Relaxed structures: P-43m Cu3NbSe4(100) on P42/nmc HfO2(001)

2 cells of Cu3NbSe4(100) on 5 of HfO2(001), with [011] along [120]; the film is strained by +0.2% and +0.2% in the plane and +0.0% along its normal. The learned potential PET-MAD placed the film on the substrate, for up to three pairs of terminations. DFT then relaxed up to 6 Å on each side of the interface, with the rest of the substrate held and the rest of the film rigid, and the same atoms of each slab alone.

The interface (24 Cu, 35 Hf, 8 Nb, 70 O and 32 Se atoms), relaxed in r2SCAN+rVV10:
169
Lattice="3.5642 7.1284 0 -7.1284 3.5642 0 0 0 56" pbc="T T F"
O -5.373 3.572 7.355
O -1.809 3.572 7.355
O 1.755 3.572 7.355
O -1.809 7.136 7.355
O 1.755 7.136 7.355
Hf -1.805 1.789 8.299
Hf -5.369 5.354 8.299
Hf -1.805 5.354 8.299
Hf 1.76 5.354 8.299
Hf -1.805 8.918 8.299
O -0.022 1.791 9.232
O -3.586 5.355 9.232
O -0.022 5.355 9.232
O -3.586 8.92 9.232
O -0.022 8.92 9.232
O -5.367 3.571 9.964
O -1.803 3.571 9.964
O 1.761 3.571 9.964
O -1.803 7.135 9.964
O 1.761 7.135 9.964
Hf -3.588 3.565 10.937
Hf -0.024 3.565 10.937
Hf -3.588 7.129 10.937
Hf -0.024 7.129 10.937
Hf 3.541 7.129 10.937
O -0.004 1.783 11.936
O -3.569 5.347 11.936
O -0.004 5.347 11.936
O -3.569 8.911 11.936
O -0.004 8.911 11.936
O -5.345 3.564 12.533
O -1.78 3.564 12.533
O -5.345 7.129 12.533
O -1.78 7.129 12.533
O 1.784 7.129 12.533
Hf -1.782 1.782 13.547
Hf -5.346 5.346 13.547
Hf -1.782 5.346 13.547
Hf 1.782 5.346 13.547
Hf -1.782 8.911 13.547
O -3.564 1.782 14.585
O 0 1.782 14.585
O -3.564 5.346 14.585
O 0 5.346 14.585
O -3.564 8.911 14.585
O -5.346 3.564 15.085
O -1.782 3.564 15.085
O 1.782 3.564 15.085
O -1.782 7.128 15.085
O 1.782 7.128 15.085
Hf 0 0 16.123
Hf -3.564 3.564 16.123
Hf 0 3.564 16.123
Hf -3.564 7.128 16.123
Hf 0 7.128 16.123
O -3.564 1.782 17.161
O 0 1.782 17.161
O -3.564 5.346 17.161
O 0 5.346 17.161
O -3.564 8.911 17.161
O -5.346 3.564 17.661
O -1.782 3.564 17.661
O 1.782 3.564 17.661
O -1.782 7.128 17.661
O 1.782 7.128 17.661
Hf -1.782 1.782 18.699
Hf -5.346 5.346 18.699
Hf -1.782 5.346 18.699
Hf 1.782 5.346 18.699
Hf -1.782 8.911 18.699
O -3.563 1.783 19.708
O 0 1.796 19.719
O -3.565 5.337 19.719
O -0.001 5.35 19.703
O -3.564 8.918 19.705
O -5.361 3.579 20.303
O -1.792 3.567 20.315
O -5.348 7.122 20.297
O -1.795 7.121 20.301
O 1.773 7.139 20.3
Hf -0.002 0.004 21.309
Hf 0.01 3.543 21.294
Hf -3.569 3.577 21.303
Hf -3.563 7.117 21.311
Hf -0.001 7.13 21.295
O -0.031 5.334 22.245
O -3.685 8.908 22.249
O -0.231 8.918 22.246
O -0.17 1.785 22.292
O -3.667 5.34 22.297
O 1.636 3.531 22.999
O -5.523 3.594 23.008
O -1.958 3.563 23.041
O -1.929 7.087 23.014
O 1.603 7.16 23.008
Hf 1.559 5.342 23.876
Hf -1.855 8.908 23.871
Hf -1.88 1.789 23.984
Hf -5.504 5.346 23.985
Hf -1.995 5.333 23.999
O -0.156 5.328 24.83
O -3.711 8.91 24.794
O -0.143 8.91 24.833
O -0.134 1.786 24.924
O -3.748 5.344 24.928
Cu -3.738 8.947 26.687
Se -2.828 1.764 27.875
Se -6.375 3.604 27.9
Se -1.146 5.459 27.86
Se -4.718 7.184 27.895
Nb -1.984 3.614 29.194
Cu -1.073 0.95 29.308
Cu -4.606 2.606 29.291
Cu 0.636 4.622 29.276
Cu -2.894 6.276 29.301
Nb -3.767 8.958 29.329
Se -0.18 2.772 30.65
Se -3.784 4.458 30.653
Se 1.583 6.327 30.723
Se -1.992 8.024 30.725
Cu -1.982 3.613 32.045
Cu -3.768 8.96 32.099
Se -2.869 1.819 33.466
Se -6.445 3.623 33.467
Se -1.099 5.405 33.467
Se -4.651 7.165 33.466
Cu -1.097 0.935 34.892
Cu -4.657 2.719 34.87
Nb -1.983 3.61 34.879
Cu 0.69 4.502 34.87
Cu -2.879 6.282 34.892
Nb -3.765 8.957 34.879
Se -0.193 2.722 36.295
Se -3.776 4.495 36.293
Se 1.57 6.277 36.293
Se -1.975 8.069 36.295
Cu -1.985 3.611 37.691
Cu -3.767 8.957 37.691
Se -2.869 1.819 39.09
Se -6.445 3.623 39.091
Se -1.099 5.405 39.091
Se -4.651 7.165 39.09
Cu -1.097 0.935 40.516
Cu -4.657 2.719 40.494
Nb -1.983 3.61 40.503
Cu 0.69 4.502 40.494
Cu -2.879 6.282 40.516
Nb -3.765 8.957 40.503
Se -0.193 2.722 41.919
Se -3.776 4.495 41.917
Se 1.57 6.277 41.917
Se -1.975 8.069 41.919
Cu -1.985 3.611 43.315
Cu -3.767 8.957 43.315
Se -2.876 1.818 44.673
Se -6.443 3.603 44.737
Se -1.09 5.403 44.672
Se -4.65 7.181 44.74
Cu -1.133 0.911 46.109
Cu -4.654 2.67 46.1
Nb -1.981 3.61 46.056
Cu 0.688 4.554 46.1
Cu -2.831 6.309 46.112
Nb -3.763 8.956 46.197
Se -0.166 2.704 47.507
Se -3.798 4.516 47.502
Se 1.557 6.294 47.526
Se -1.952 8.051 47.525
Cu -1.986 3.603 48.639

The strained slab of P-43m Cu3NbSe4(100) alone (24 Cu, 8 Nb and 32 Se atoms), relaxed in r2SCAN+rVV10:
64
Lattice="3.5642 7.1284 0 -7.1284 3.5642 0 0 0 35.84" pbc="T T F"
Cu -3.776 8.97 6.983
Se -2.893 1.806 8.086
Se -6.428 3.652 8.111
Se -1.078 5.435 8.087
Se -4.676 7.154 8.111
Nb -1.986 3.62 9.409
Cu -1.153 0.933 9.512
Cu -4.635 2.675 9.508
Cu 0.664 4.565 9.511
Cu -2.818 6.307 9.51
Nb -3.768 8.966 9.567
Se -0.204 2.73 10.869
Se -3.767 4.511 10.869
Se -1.969 8.069 10.949
Se 1.564 6.3 10.952
Cu -1.984 3.623 12.265
Cu -3.764 8.969 12.318
Se -2.866 1.829 13.687
Se -6.442 3.633 13.688
Se -1.096 5.415 13.688
Se -4.648 7.175 13.687
Cu -1.094 0.945 15.113
Cu -4.654 2.729 15.091
Nb -1.98 3.62 15.1
Cu 0.693 4.511 15.091
Cu -2.876 6.291 15.113
Nb -3.762 8.966 15.1
Se -0.19 2.732 16.515
Se -3.773 4.505 16.514
Se 1.573 6.287 16.514
Se -1.972 8.079 16.515
Cu -1.982 3.621 17.912
Cu -3.764 8.967 17.912
Se -2.866 1.829 19.311
Se -6.442 3.633 19.312
Se -1.096 5.415 19.312
Se -4.648 7.175 19.311
Cu -1.094 0.945 20.737
Cu -4.654 2.729 20.715
Nb -1.98 3.62 20.724
Cu 0.693 4.511 20.715
Cu -2.876 6.291 20.737
Nb -3.762 8.966 20.724
Se -0.19 2.732 22.14
Se -3.773 4.505 22.138
Se 1.573 6.287 22.138
Se -1.972 8.079 22.14
Cu -1.982 3.621 23.536
Cu -3.764 8.967 23.536
Se -2.873 1.828 24.894
Se -1.087 5.413 24.893
Se -6.44 3.613 24.958
Se -4.646 7.191 24.96
Cu -1.13 0.921 26.33
Cu -4.651 2.68 26.321
Nb -1.978 3.62 26.276
Cu 0.691 4.564 26.321
Cu -2.828 6.318 26.332
Nb -3.76 8.966 26.418
Se -0.163 2.713 27.728
Se -3.795 4.526 27.722
Se 1.56 6.304 27.747
Se -1.949 8.061 27.746
Cu -1.983 3.613 28.86
